Relaxed structures from a DFT study of the etch step (*O)Si(CH3)3 + HF(g) + NH3(g) → (*O)SiF(CH3)2 + CH4(g) + NH3(g) (HF replacing CH3, with NH3 as the proton's relay) on α-cristobalite SiO2(101) with 2.4 OSiMe3 and 2.4 OH per nm²

They can include metastable forms and reference structures, such as a clean host or a free molecule. Learned potentials proposed many of the starting structures, and made any amorphous part.

A slab (C12FH52NO64Si36), relaxed in r2SCAN+rVV10 with the first 40 atoms held:
166
Lattice="12.8567 0 0 -2.0524 12.6918 0 0 0 27.5" pbc="T T F"
H 7.08 2.814 6
H 3.353 5.987 6
H -0.375 9.16 6
H 8.755 12.333 6
H 1.73 0.184 6.474
H 10.859 3.357 6.474
H 7.132 6.53 6.474
H 3.405 9.703 6.474
O 5.86 1.102 7.332
O 2.133 4.275 7.332
O 11.262 7.448 7.332
O 7.535 10.621 7.332
Si 6.589 2.542 7.355
Si 2.862 5.715 7.355
Si -0.866 8.888 7.355
Si 8.264 12.061 7.355
Si 2.254 0.295 7.843
O 9.267 0.518 7.773
Si 11.383 3.467 7.843
O 5.539 3.691 7.773
Si 7.656 6.64 7.843
O 1.812 6.864 7.773
Si 3.929 9.813 7.843
O 10.941 10.037 7.773
O 0 2.816 7.898
O 9.129 5.989 7.898
O 5.402 9.162 7.898
O 1.675 12.335 7.898
Si 5.232 0.017 8.345
O 2.383 1.84 8.29
Si 1.505 3.19 8.345
O 11.512 5.013 8.29
Si 10.634 6.363 8.345
O 7.785 8.186 8.29
Si 6.907 9.536 8.345
O 4.058 11.358 8.29
O 7.806 2.577 8.414
O 4.078 5.75 8.414
O 0.351 8.923 8.414
O 9.481 12.096 8.414
Si 9.103 1.723 8.835
Si 5.376 4.891 8.846
Si 1.649 8.068 8.842
O 10.411 2.671 8.865
O 6.681 5.845 8.866
O 2.957 9.016 8.865
Si 10.776 11.235 8.852
O -0.773 12.187 8.866
O 5.291 0.633 9.837
O 10.681 6.997 9.829
O 6.929 10.152 9.85
O 1.523 3.799 9.851
O 8.881 1.123 10.31
O 5.177 4.285 10.328
O 1.444 7.488 10.33
O 10.56 10.641 10.339
O 9.636 5.048 11.216
O 2.145 11.379 11.206
Si 4.853 0.163 11.315
O 0.505 1.872 11.297
Si 10.269 6.534 11.318
O 5.918 8.204 11.268
Si 6.536 9.696 11.348
Si 1.138 3.357 11.36
O 11.102 0.579 11.641
Si 9.603 1.155 11.749
O 7.386 3.768 11.707
O 3.646 6.961 11.694
O -0.115 10.1 11.719
Si 5.866 4.3 11.79
Si 2.14 7.526 11.785
Si -1.625 10.661 11.811
O 3.736 1.175 11.887
O 9.154 7.541 11.906
O 0.04 4.357 12.002
O 5.421 10.675 12
O 6.122 0.193 12.31
Si 12.556 0.875 12.288
O 9.678 2.659 12.343
O 2.441 3.408 12.312
Si 8.879 4.061 12.256
O 11.559 6.585 12.28
Si 5.128 7.218 12.279
O 7.805 9.741 12.339
Si 1.37 10.425 12.264
O 5.895 5.803 12.392
O 2.173 9.028 12.399
O -1.556 12.168 12.401
O 8.739 0.216 12.725
Si 3.654 2.478 12.845
O 5.024 3.333 12.763
O 1.299 6.572 12.764
O 10.375 9.721 12.803
Si -0.07 5.718 12.876
Si 9.029 8.829 12.883
Si 5.331 12.045 12.868
O 1.354 11.112 13.739
O 12.455 1.474 13.79
O 8.905 4.675 13.754
O 5.079 7.835 13.782
H 0.995 12.003 13.823
H 12.096 2.358 13.914
H 8.452 5.505 13.926
H 5.182 8.784 13.895
O 3.407 1.963 14.344
O -0.304 5.392 14.43
O 8.76 8.319 14.371
O 5.161 11.716 14.438
H 0.126 8.452 14.454
H 7.77 2.171 14.569
H 11.285 8.237 14.87
H 6.096 1.77 14.958
H 3.227 8.647 15.049
H 10.022 0.296 15.108
H 3.913 4.909 15.123
C -0.556 8.128 15.247
C 7.121 1.736 15.333
H 6.487 9.908 15.338
H 3.73 10.183 15.282
H 0.947 3.564 15.418
H 6.89 6.065 15.449
H 2.162 9.817 15.427
H 2.313 6.548 15.514
N 3.094 9.469 15.629
H 5.277 3.949 15.693
Si -0.132 6.389 15.769
Si 5.592 12.689 15.752
Si 3.213 2.637 15.862
C 4.231 4.197 15.889
Si 8.143 8.139 15.905
H 0.884 1.915 16.041
C 7.437 12.659 16.003
C 1.393 2.877 16.137
H 8.494 5.642 16.09
H -0.432 8.821 16.084
C 6.609 9.164 16.126
H 7.183 2.384 16.212
C 7.673 6.356 16.157
H 5.717 8.538 16.165
H 7.814 11.674 16.28
C 1.629 6.391 16.352
H 10.559 5.669 16.74
H 9.751 0.657 16.81
H 1.91 5.456 16.833
H 3.457 0.415 16.916
H 4.181 4.71 16.852
H 9.734 9.737 16.908
C 3.837 1.42 17.116
H 4.924 1.375 17.141
H 1.201 3.26 17.142
C 11.6 5.676 17.064
H 1.804 7.194 17.072
H 10.321 8.088 17.127
C 9.428 8.71 17.122
H 3.401 9.086 17.091
H 6.657 9.701 17.075
H 3.613 11.976 17.066
H 7.234 6.258 17.155
C 4.69 12.023 17.23
H 11.89 4.642 17.266
H 5.011 11.02 17.511
H 11.664 6.228 18.004
F 3.636 8.8 18.011
H 3.495 1.704 18.115
H 9.002 8.694 18.129
H 4.857 12.676 18.091

A slab (C12FH52NO64Si36), relaxed in r2SCAN+rVV10 with the first 40 atoms held:
166
Lattice="12.8567 0 0 -2.0524 12.6918 0 0 0 27.5" pbc="T T F"
H 7.08 2.814 6
H 3.353 5.987 6
H -0.375 9.16 6
H 8.755 12.333 6
H 1.73 0.184 6.474
H 10.859 3.357 6.474
H 7.132 6.53 6.474
H 3.405 9.703 6.474
O 5.86 1.102 7.332
O 2.133 4.275 7.332
O 11.262 7.448 7.332
O 7.535 10.621 7.332
Si 6.589 2.542 7.355
Si 2.862 5.715 7.355
Si -0.866 8.888 7.355
Si 8.264 12.061 7.355
Si 2.254 0.295 7.843
O 9.267 0.518 7.773
Si 11.383 3.467 7.843
O 5.539 3.691 7.773
Si 7.656 6.64 7.843
O 1.812 6.864 7.773
Si 3.929 9.813 7.843
O 10.941 10.037 7.773
O 0 2.816 7.898
O 9.129 5.989 7.898
O 5.402 9.162 7.898
O 1.675 12.335 7.898
Si 5.232 0.017 8.345
O 2.383 1.84 8.29
Si 1.505 3.19 8.345
O 11.512 5.013 8.29
Si 10.634 6.363 8.345
O 7.785 8.186 8.29
Si 6.907 9.536 8.345
O 4.058 11.358 8.29
O 7.806 2.577 8.414
O 4.078 5.75 8.414
O 0.351 8.923 8.414
O 9.481 12.096 8.414
Si 9.104 1.724 8.83
Si 5.375 4.89 8.846
Si 1.65 8.067 8.847
O 10.412 2.67 8.866
O 6.682 5.841 8.865
O 2.955 9.02 8.865
Si 10.775 11.236 8.85
O -0.772 12.185 8.867
O 5.282 0.634 9.836
O 1.548 3.806 9.843
O 10.69 6.987 9.837
O 6.92 10.151 9.851
O 8.872 1.13 10.305
O 5.169 4.273 10.323
O 1.455 7.492 10.34
O 10.546 10.65 10.338
O 0.462 1.887 11.242
O 9.54 5.084 11.194
O 5.842 8.237 11.244
O 2.086 11.416 11.225
Si 4.81 0.195 11.311
Si 1.103 3.369 11.332
Si 10.22 6.548 11.319
Si 6.479 9.716 11.35
O 11.072 0.576 11.658
Si 9.585 1.186 11.745
O -0.157 10.101 11.743
O 7.338 3.731 11.758
Si 5.834 4.322 11.794
O 3.609 6.942 11.787
Si 2.113 7.529 11.817
Si -1.662 10.682 11.817
O 3.699 1.232 11.851
O -0.008 4.39 11.906
O 9.123 7.594 11.871
O 5.392 10.759 11.954
O 6.058 0.233 12.33
Si 12.537 0.9 12.262
O 9.687 2.699 12.315
O 2.358 3.416 12.347
Si 8.84 4.075 12.251
O 5.913 5.837 12.345
O 11.469 6.555 12.339
Si 5.111 7.254 12.313
Si 1.332 10.428 12.263
O 2.143 9.044 12.407
O 7.744 9.76 12.354
O -1.569 12.196 12.394
O 8.688 0.293 12.733
Si 3.603 2.51 12.841
O 4.949 3.401 12.782
O 1.212 6.606 12.776
O 10.32 9.768 12.814
Si 5.293 12.098 12.848
Si -0.118 5.697 12.858
Si 8.98 8.859 12.873
O 12.46 1.543 13.748
O 8.892 4.697 13.749
O 5.182 7.978 13.733
H 12.137 2.445 13.839
O 1.319 11.104 13.755
H 0.984 12.005 13.839
H 8.347 5.468 13.937
O 3.369 1.942 14.328
H 7.653 2.328 14.418
O -0.299 5.223 14.384
O 8.753 8.329 14.367
O 5.132 11.833 14.442
H 4.596 7.713 14.51
H 0.035 8.197 14.778
H 6.62 6.193 14.937
H 11.137 8.023 14.877
H 6.058 1.872 15.008
H 6.224 9.711 15.106
H 2.329 10.186 15.138
H 7.991 12.006 15.148
H 10.029 1.069 15.187
H 3.454 4.937 15.211
C 7.12 1.887 15.261
H 3.941 10.437 15.277
C -0.787 7.842 15.409
Si 7.762 0.181 15.638
H 0.751 3.26 15.559
C 9.63 0.177 15.674
H 4.965 4.149 15.67
F 3.681 7.569 15.652
H 3.375 8.748 15.674
N 3.152 9.927 15.685
Si -0.478 6.051 15.825
C 7.188 6.404 15.846
Si 7.963 8.1 15.806
Si 3.108 2.558 15.857
C 3.904 4.235 15.919
H 0.87 1.555 15.984
H 7.904 5.6 16.025
C 6.677 9.413 16.049
H 7.259 2.559 16.113
H 10.083 5.162 16.096
C 1.282 2.545 16.188
H -0.792 8.456 16.313
H 1.915 6.453 16.36
H 7.122 10.287 16.524
H 3.03 10.253 16.636
H 10.011 0.16 16.699
C 11.001 5.139 16.685
H 6.459 6.377 16.662
H 5.884 9.03 16.698
H 3.651 0.355 16.842
H 11.3 4.09 16.78
H 3.828 4.698 16.905
C 1.056 6.01 16.868
C 3.911 1.393 17.069
H 4.995 1.487 17.066
H 1.076 2.789 17.234
H 1.327 5.01 17.202
H 9.965 7.521 17.192
C 9.188 8.282 17.196
H 9.668 9.263 17.157
H 3.93 12.275 17.282
C 5.02 12.269 17.265
H 5.372 11.269 17.52
H 10.792 5.514 17.688
H 0.861 6.61 17.764
H 7.403 0.254 18.058
H 3.561 1.605 18.083
H 8.654 8.212 18.149

A slab (C12FH52NO64Si36), relaxed in r2SCAN+rVV10 with the first 40 atoms held:
166
Lattice="12.8567 0 0 -2.0524 12.6918 0 0 0 27.5" pbc="T T F"
H 7.08 2.814 6
H 3.353 5.987 6
H -0.375 9.16 6
H 8.755 12.333 6
H 1.73 0.184 6.474
H 10.859 3.357 6.474
H 7.132 6.53 6.474
H 3.405 9.703 6.474
O 5.86 1.102 7.332
O 2.133 4.275 7.332
O 11.262 7.448 7.332
O 7.535 10.621 7.332
Si 6.589 2.542 7.355
Si 2.862 5.715 7.355
Si -0.866 8.888 7.355
Si 8.264 12.061 7.355
Si 2.254 0.295 7.843
O 9.267 0.518 7.773
Si 11.383 3.467 7.843
O 5.539 3.691 7.773
Si 7.656 6.64 7.843
O 1.812 6.864 7.773
Si 3.929 9.813 7.843
O 10.941 10.037 7.773
O 0 2.816 7.898
O 9.129 5.989 7.898
O 5.402 9.162 7.898
O 1.675 12.335 7.898
Si 5.232 0.017 8.345
O 2.383 1.84 8.29
Si 1.505 3.19 8.345
O 11.512 5.013 8.29
Si 10.634 6.363 8.345
O 7.785 8.186 8.29
Si 6.907 9.536 8.345
O 4.058 11.358 8.29
O 7.806 2.577 8.414
O 4.078 5.75 8.414
O 0.351 8.923 8.414
O 9.481 12.096 8.414
Si 9.103 1.723 8.835
Si 5.377 4.891 8.849
Si 1.647 8.069 8.839
O 10.411 2.671 8.866
O 6.681 5.845 8.866
O 2.957 9.015 8.866
Si 10.778 11.235 8.854
O -0.774 12.19 8.865
O 5.279 0.634 9.837
O 1.524 3.804 9.848
O 10.688 6.997 9.827
O 6.932 10.145 9.851
O 8.877 1.126 10.31
O 5.184 4.298 10.338
O 1.418 7.487 10.323
O 10.587 10.642 10.344
O 9.597 5.074 11.218
O 2.121 11.409 11.244
Si 4.837 0.19 11.323
O 0.484 1.887 11.288
Si 10.245 6.554 11.312
O 5.866 8.233 11.275
Si 1.116 3.372 11.351
Si 6.509 9.714 11.352
O 11.09 0.581 11.649
O 3.622 6.931 11.653
Si 9.595 1.171 11.751
O 7.367 3.777 11.756
Si 5.854 4.331 11.81
Si 2.127 7.523 11.769
O -0.111 10.102 11.788
Si -1.621 10.672 11.828
O 3.73 1.222 11.881
O 9.136 7.583 11.864
O 0.011 4.381 11.968
O 5.404 10.729 11.96
O 6.109 0.239 12.313
Si 12.547 0.886 12.286
O 9.684 2.68 12.329
O 2.403 3.433 12.324
Si 8.872 4.076 12.269
O 11.523 6.599 12.293
Si 5.082 7.231 12.275
Si 1.388 10.422 12.305
O 5.893 5.84 12.401
O 2.203 9.026 12.373
O 7.77 9.755 12.355
O -1.555 12.187 12.402
O 8.724 0.254 12.74
Si 3.627 2.514 12.847
O 4.985 3.39 12.79
O 1.272 6.591 12.759
O 10.347 9.751 12.808
Si -0.093 5.731 12.857
Si 9.007 8.847 12.872
Si 5.316 12.076 12.858
O 12.448 1.498 13.785
O 8.931 4.679 13.771
O 4.983 7.843 13.777
O 1.43 11.054 13.8
H 12.046 2.365 13.898
H 4.668 8.749 13.865
H 1.076 11.94 13.929
H 8.483 5.51 13.961
O 3.371 1.993 14.346
O 8.766 8.289 14.349
O -0.312 5.379 14.411
O 5.138 11.724 14.416
H 0.019 8.451 14.452
H 7.615 2.177 14.64
H 11.172 8.199 14.839
H 5.938 1.735 14.962
H 9.899 0.356 15.232
C -0.672 8.109 15.228
H 3.816 4.941 15.293
H 6.615 10.018 15.261
C 6.949 1.713 15.373
H 0.902 3.585 15.426
H 6.802 6.106 15.39
H 2.208 6.794 15.62
Si -0.228 6.379 15.746
H 5.205 3.964 15.766
Si 5.462 12.671 15.757
Si 3.145 2.614 15.874
Si 8.117 8.139 15.876
H 5.714 8.665 15.932
H 0.796 1.938 16.046
C 4.159 4.176 15.995
C 6.632 9.243 16.027
C 9.341 0.042 16.117
C 1.33 2.886 16.145
H 8.376 5.633 16.065
C 7.578 6.374 16.115
H -0.575 8.802 16.067
H 6.972 2.342 16.267
C 1.515 6.47 16.401
H 7.698 11.784 16.458
H 10.472 5.595 16.67
H 1.874 5.531 16.818
H 3.265 0.374 16.903
H 9.526 0.785 16.899
H 9.752 9.674 16.91
H 3.496 11.656 16.862
H 4.118 4.6 17.002
C 11.509 5.609 17.01
H 6.643 9.714 17.009
H 4.809 1.215 17.075
C 3.73 1.345 17.097
H 7.134 6.308 17.112
C 9.383 8.667 17.126
H 1.147 3.273 17.151
H 11.811 4.573 17.18
H 1.533 7.225 17.193
H 10.24 7.999 17.177
C 4.518 11.892 17.163
H 4.126 7.269 17.345
H 5.011 10.97 17.473
H 4.027 8.834 17.783
H 11.542 6.131 17.969
H 4.471 12.549 18.035
H 3.449 1.645 18.11
N 4.262 7.907 18.123
H 8.899 8.678 18.106
H 5.735 7.882 18.653
H 3.579 7.663 18.831
F 6.667 7.869 18.97

A slab (C11FH45O64Si36), relaxed in r2SCAN+rVV10 with the first 40 atoms held:
157
Lattice="12.8567 0 0 -2.0524 12.6918 0 0 0 27.5" pbc="T T F"
H 7.08 2.814 6
H 3.353 5.987 6
H -0.375 9.16 6
H 8.755 12.333 6
H 1.73 0.184 6.474
H 10.859 3.357 6.474
H 7.132 6.53 6.474
H 3.405 9.703 6.474
O 5.86 1.102 7.332
O 2.133 4.275 7.332
O 11.262 7.448 7.332
O 7.535 10.621 7.332
Si 6.589 2.542 7.355
Si 2.862 5.715 7.355
Si -0.866 8.888 7.355
Si 8.264 12.061 7.355
Si 2.254 0.295 7.843
O 9.267 0.518 7.773
Si 11.383 3.467 7.843
O 5.539 3.691 7.773
Si 7.656 6.64 7.843
O 1.812 6.864 7.773
Si 3.929 9.813 7.843
O 10.941 10.037 7.773
O 0 2.816 7.898
O 9.129 5.989 7.898
O 5.402 9.162 7.898
O 1.675 12.335 7.898
Si 5.232 0.017 8.345
O 2.383 1.84 8.29
Si 1.505 3.19 8.345
O 11.512 5.013 8.29
Si 10.634 6.363 8.345
O 7.785 8.186 8.29
Si 6.907 9.536 8.345
O 4.058 11.358 8.29
O 7.806 2.577 8.414
O 4.078 5.75 8.414
O 0.351 8.923 8.414
O 9.481 12.096 8.414
Si 9.103 1.72 8.838
Si 1.65 8.071 8.837
O 10.408 2.673 8.866
Si 5.376 4.892 8.853
O 6.683 5.844 8.865
O 2.957 9.018 8.866
Si 10.777 11.237 8.851
O -0.773 12.189 8.865
O 5.325 0.62 9.837
O 10.677 6.964 9.847
O 6.936 10.167 9.832
O 1.51 3.799 9.851
O 8.888 1.108 10.31
O 1.419 7.499 10.322
O 10.561 10.661 10.344
O 5.162 4.332 10.352
O 1.896 11.564 11.226
Si 4.718 0.293 11.291
O 0.23 2.028 11.296
Si 0.977 3.462 11.338
O 9.377 5.211 11.304
Si 10.117 6.645 11.326
O 5.683 8.374 11.265
Si 6.389 9.829 11.31
O 3.67 1.464 11.645
O 9.065 7.793 11.749
Si 9.492 1.243 11.798
O -0.076 4.582 11.845
O 3.515 6.981 11.831
Si 2.042 7.629 11.802
Si -1.696 10.763 11.844
O 5.315 10.946 11.767
O 10.958 0.575 11.879
O 7.227 3.783 11.9
Si 5.75 4.431 11.858
O -0.217 10.121 11.882
O 9.634 2.788 12.245
Si 12.457 0.967 12.349
Si 8.741 4.136 12.336
Si 5.011 7.347 12.325
O 2.165 9.163 12.309
Si 1.289 10.524 12.313
O -1.58 12.299 12.342
O 5.873 0.278 12.424
O 2.192 3.469 12.404
O 5.846 5.966 12.37
O 11.31 6.648 12.419
O 7.604 9.871 12.371
O 8.486 0.469 12.788
Si 3.5 2.597 12.785
O 4.779 3.587 12.836
O 1.073 6.81 12.787
Si 8.885 8.994 12.815
O 10.197 9.934 12.84
Si 5.163 12.162 12.829
Si -0.214 5.838 12.857
O 5.025 7.997 13.816
O 1.378 11.139 13.81
O 12.505 1.55 13.863
O 8.681 4.679 13.853
H 4.64 8.874 13.921
H 1.161 12.069 13.943
H 12.247 2.462 14.02
O 3.315 1.834 14.185
H 9.418 5.11 14.298
O 8.615 8.417 14.287
O 5.066 11.584 14.328
O -0.326 5.358 14.396
H 8.122 12.386 14.717
H 2.533 6.168 14.956
H -1.227 8.16 14.988
H 0.49 8.562 14.965
H 6.855 5.972 15.103
H 7.992 10.662 15.068
C 7.749 11.658 15.439
H 7.896 1.633 15.529
F 9.783 6.492 15.533
C -0.284 8.028 15.521
Si 0.173 6.23 15.745
Si 8.596 7.586 15.679
Si 5.924 11.864 15.732
Si 3.404 2 15.833
H 5.635 3.063 15.786
H 4.369 4.282 15.798
H 1.297 3.276 15.856
C 2.029 6.118 15.924
C 7.037 6.649 15.939
H 2.697 12.61 15.934
H 6.174 7.31 16.024
C 4.663 3.317 16.215
C 7.66 0.912 16.316
H 1.019 1.597 16.294
C 1.699 2.44 16.433
H 2.344 5.205 16.429
H 8.299 11.808 16.372
H 1.033 12.305 16.417
C 3.907 0.331 16.492
H 2.39 6.962 16.52
H -0.379 8.517 16.495
H 6.626 1.07 16.624
H 5.467 9.586 16.568
H 9.936 9.3 16.828
H 7.11 6.052 16.852
C 5.288 10.599 16.94
C 9.069 8.687 17.083
H 4.212 10.71 17.093
H 8.3 1.144 17.172
C -0.632 5.452 17.23
H 11.142 5.562 17.219
H 4.795 3.445 17.293
H -0.395 4.387 17.281
H 8.248 9.358 17.343
H 4.195 0.391 17.545
H 1.692 2.722 17.488
H 5.777 10.689 17.913
H 9.313 8.096 17.969
H -0.249 5.917 18.143

A slab (C11FH45O64Si36), relaxed in r2SCAN+rVV10 with the first 40 atoms held:
157
Lattice="12.8567 0 0 -2.0524 12.6918 0 0 0 27.5" pbc="T T F"
H 7.08 2.814 6
H 3.353 5.987 6
H -0.375 9.16 6
H 8.755 12.333 6
H 1.73 0.184 6.474
H 10.859 3.357 6.474
H 7.132 6.53 6.474
H 3.405 9.703 6.474
O 5.86 1.102 7.332
O 2.133 4.275 7.332
O 11.262 7.448 7.332
O 7.535 10.621 7.332
Si 6.589 2.542 7.355
Si 2.862 5.715 7.355
Si -0.866 8.888 7.355
Si 8.264 12.061 7.355
Si 2.254 0.295 7.843
O 9.267 0.518 7.773
Si 11.383 3.467 7.843
O 5.539 3.691 7.773
Si 7.656 6.64 7.843
O 1.812 6.864 7.773
Si 3.929 9.813 7.843
O 10.941 10.037 7.773
O 0 2.816 7.898
O 9.129 5.989 7.898
O 5.402 9.162 7.898
O 1.675 12.335 7.898
Si 5.232 0.017 8.345
O 2.383 1.84 8.29
Si 1.505 3.19 8.345
O 11.512 5.013 8.29
Si 10.634 6.363 8.345
O 7.785 8.186 8.29
Si 6.907 9.536 8.345
O 4.058 11.358 8.29
O 7.806 2.577 8.414
O 4.078 5.75 8.414
O 0.351 8.923 8.414
O 9.481 12.096 8.414
Si 9.103 1.72 8.839
Si 1.649 8.07 8.837
O 10.407 2.673 8.865
Si 5.376 4.892 8.853
O 6.682 5.843 8.865
O 2.957 9.017 8.866
Si 10.777 11.237 8.852
O -0.773 12.19 8.865
O 5.327 0.622 9.836
O 1.512 3.802 9.849
O 10.675 6.964 9.848
O 6.934 10.168 9.832
O 8.888 1.107 10.31
O 5.163 4.327 10.35
O 1.415 7.5 10.323
O 10.568 10.657 10.345
O 1.923 11.548 11.228
Si 4.733 0.284 11.292
O 0.251 2.02 11.294
Si 0.99 3.457 11.34
O 9.404 5.204 11.32
Si 10.135 6.642 11.334
O 5.718 8.36 11.273
Si 6.404 9.824 11.314
O 3.674 1.443 11.654
Si 9.504 1.235 11.794
O 3.534 6.978 11.797
Si 2.057 7.618 11.795
O 9.078 7.782 11.769
Si -1.68 10.757 11.842
O 5.322 10.927 11.786
O 10.972 0.571 11.859
O 7.243 3.776 11.876
Si 5.762 4.416 11.852
O -0.065 4.568 11.858
O -0.2 10.118 11.874
Si 12.469 0.96 12.341
O 9.644 2.776 12.252
Si 8.751 4.125 12.337
Si 5.024 7.332 12.317
O 2.176 9.147 12.317
Si 1.306 10.513 12.313
O -1.567 12.293 12.34
O 5.894 0.278 12.418
O 2.213 3.467 12.397
O 5.855 5.95 12.372
O 11.343 6.656 12.41
O 7.631 9.88 12.361
O 8.508 0.451 12.786
Si 3.513 2.585 12.785
O 4.801 3.563 12.831
O 1.107 6.785 12.787
Si 8.901 8.996 12.82
O 10.22 9.925 12.842
Si 5.177 12.155 12.835
Si -0.194 5.832 12.862
O 5.011 7.973 13.812
O 1.391 11.127 13.811
O 12.505 1.539 13.857
O 8.665 4.657 13.856
H 4.584 8.83 13.918
H 1.191 12.06 13.946
H 12.216 2.442 14.016
O 3.321 1.831 14.189
H 9.388 5.102 14.312
O 8.617 8.439 14.298
O 5.072 11.6 14.342
O -0.318 5.363 14.402
H 8.138 12.392 14.733
H 0.477 8.554 14.941
H 2.538 6.269 15.027
H -1.243 8.168 15.005
H 6.821 6.023 15.07
H 7.986 10.673 15.103
H 7.873 1.663 15.477
F 9.779 6.486 15.5
C -0.29 8.034 15.52
C 7.752 11.676 15.461
Si 8.602 7.586 15.676
Si 5.928 11.9 15.743
Si 3.389 2.014 15.837
H 5.62 3.082 15.838
H 1.264 3.265 15.826
H 4.351 4.296 15.755
Si 0.159 6.237 15.758
C 7.039 6.655 15.932
C 2.009 6.13 15.973
H 2.705 12.643 15.968
H 6.188 7.322 16.078
C 4.631 3.347 16.219
C 7.664 0.961 16.289
H 1.005 1.588 16.286
C 1.674 2.443 16.416
H 2.324 5.182 16.408
H 8.299 11.831 16.396
H 1.037 12.32 16.428
C 3.901 0.355 16.513
H -0.359 8.538 16.489
H 6.635 1.113 16.614
H 2.338 6.925 16.65
H 5.466 9.641 16.626
H 7.131 6.012 16.812
H 9.955 9.282 16.835
C 5.282 10.661 16.973
H 8.319 1.225 17.123
C 9.095 8.662 17.092
H 4.204 10.773 17.113
C -0.668 5.459 17.231
H 11.106 5.562 17.202
H 4.718 3.517 17.295
H -0.426 4.395 17.289
H 8.275 9.323 17.38
H 1.659 2.738 17.468
H 4.174 0.422 17.57
H 5.761 10.775 17.949
H 9.356 8.054 17.962
H -0.303 5.927 18.15

A slab (C11FH45O64Si36), relaxed in r2SCAN+rVV10 with the first 40 atoms held:
157
Lattice="12.8567 0 0 -2.0524 12.6918 0 0 0 27.5" pbc="T T F"
H 7.08 2.814 6
H 3.353 5.987 6
H -0.375 9.16 6
H 8.755 12.333 6
H 1.73 0.184 6.474
H 10.859 3.357 6.474
H 7.132 6.53 6.474
H 3.405 9.703 6.474
O 5.86 1.102 7.332
O 2.133 4.275 7.332
O 11.262 7.448 7.332
O 7.535 10.621 7.332
Si 6.589 2.542 7.355
Si 2.862 5.715 7.355
Si -0.866 8.888 7.355
Si 8.264 12.061 7.355
Si 2.254 0.295 7.843
O 9.267 0.518 7.773
Si 11.383 3.467 7.843
O 5.539 3.691 7.773
Si 7.656 6.64 7.843
O 1.812 6.864 7.773
Si 3.929 9.813 7.843
O 10.941 10.037 7.773
O 0 2.816 7.898
O 9.129 5.989 7.898
O 5.402 9.162 7.898
O 1.675 12.335 7.898
Si 5.232 0.017 8.345
O 2.383 1.84 8.29
Si 1.505 3.19 8.345
O 11.512 5.013 8.29
Si 10.634 6.363 8.345
O 7.785 8.186 8.29
Si 6.907 9.536 8.345
O 4.058 11.358 8.29
O 7.806 2.577 8.414
O 4.078 5.75 8.414
O 0.351 8.923 8.414
O 9.481 12.096 8.414
Si 9.104 1.723 8.838
Si 1.651 8.068 8.838
Si 10.778 11.237 8.85
O 10.411 2.672 8.866
Si 5.375 4.89 8.852
O 6.681 5.843 8.866
O 2.956 9.019 8.865
O -0.774 12.191 8.866
O 5.28 0.649 9.831
O 1.522 3.808 9.848
O 10.675 6.984 9.833
O 6.932 10.153 9.841
O 8.886 1.135 10.32
O 5.167 4.297 10.341
O 1.451 7.47 10.318
O 10.576 10.647 10.34
O 2.07 11.457 11.213
Si 4.805 0.229 11.314
O 0.412 1.931 11.276
Si 1.077 3.403 11.35
O 9.524 5.107 11.255
Si 10.205 6.573 11.319
O 5.844 8.263 11.295
Si 6.478 9.748 11.335
O 11.057 0.584 11.723
O 3.624 6.935 11.748
Si 9.564 1.189 11.782
O 7.32 3.742 11.777
Si 5.818 4.333 11.821
Si 2.133 7.545 11.777
O 9.112 7.642 11.839
O -0.125 10.104 11.787
Si -1.624 10.698 11.818
O 3.707 1.282 11.852
O -0.015 4.44 11.946
O 5.369 10.78 11.89
O 6.057 0.26 12.329
Si 12.534 0.908 12.293
O 9.658 2.706 12.349
Si 8.814 4.084 12.296
O 11.466 6.623 12.319
Si 5.103 7.249 12.319
O 2.221 9.066 12.319
O 7.741 9.819 12.338
Si 1.382 10.443 12.275
O 2.335 3.44 12.36
O 5.915 5.851 12.384
O -1.541 12.219 12.374
O 8.666 0.288 12.76
O 4.919 3.439 12.819
O 1.224 6.66 12.761
Si 8.982 8.913 12.829
O 10.326 9.806 12.812
Si 5.268 12.085 12.846
Si 3.577 2.537 12.869
Si -0.123 5.776 12.858
O 12.505 1.505 13.802
O 8.833 4.7 13.799
O 5.1 7.816 13.836
O 1.438 11.059 13.773
H 12.126 2.38 13.936
H 8.346 5.516 13.946
H 0.995 11.897 13.94
H 4.955 8.746 14.033
O 3.326 1.982 14.349
O 8.716 8.359 14.317
O -0.318 5.423 14.416
O 5.09 11.647 14.378
H -0.012 8.57 14.506
H 7.734 2.044 14.674
H 11.178 8.19 14.938
H 6.016 1.758 14.958
H 1.106 3.669 15.319
C -0.647 8.151 15.291
C 7.013 1.632 15.385
H 6.633 6.336 15.368
H 2.291 6.839 15.355
H -0.637 12.459 15.428
H 7.81 12.658 15.389
Si -0.105 6.427 15.738
F 6.709 9.34 15.664
Si 7.969 8.354 15.766
Si 5.37 12.543 15.76
Si 2.7 1.836 15.877
C 2.187 0.065 16.144
H 0.295 2.322 16.109
C 1.205 2.923 16.108
C 7.338 6.66 16.137
H 0.956 12.04 16.098
H 8.146 5.93 16.213
C 1.697 6.501 16.208
H -0.562 8.814 16.156
C 7.166 12.448 16.246
H 7.07 2.247 16.287
H 2.103 5.549 16.548
H 7.428 11.467 16.64
H 9.54 9.983 16.73
H 10.642 5.677 16.763
H 3.227 11.824 16.761
H 4.417 3.319 16.872
H 9.438 0.502 17.015
H 1.838 7.23 17.012
H 4.85 1.626 17.114
C 4.016 2.327 17.098
H 1.262 3.45 17.062
C 11.686 5.712 17.086
H 6.802 6.656 17.089
C 9.105 9.035 17.053
C 4.276 11.797 17.064
H -0.312 12.673 17.14
H 4.549 10.75 17.218
H 11.987 4.692 17.332
H 9.925 8.342 17.251
H 11.74 6.309 18
H 8.573 9.204 17.992
H 4.369 12.315 18.021
H 3.587 2.361 18.103
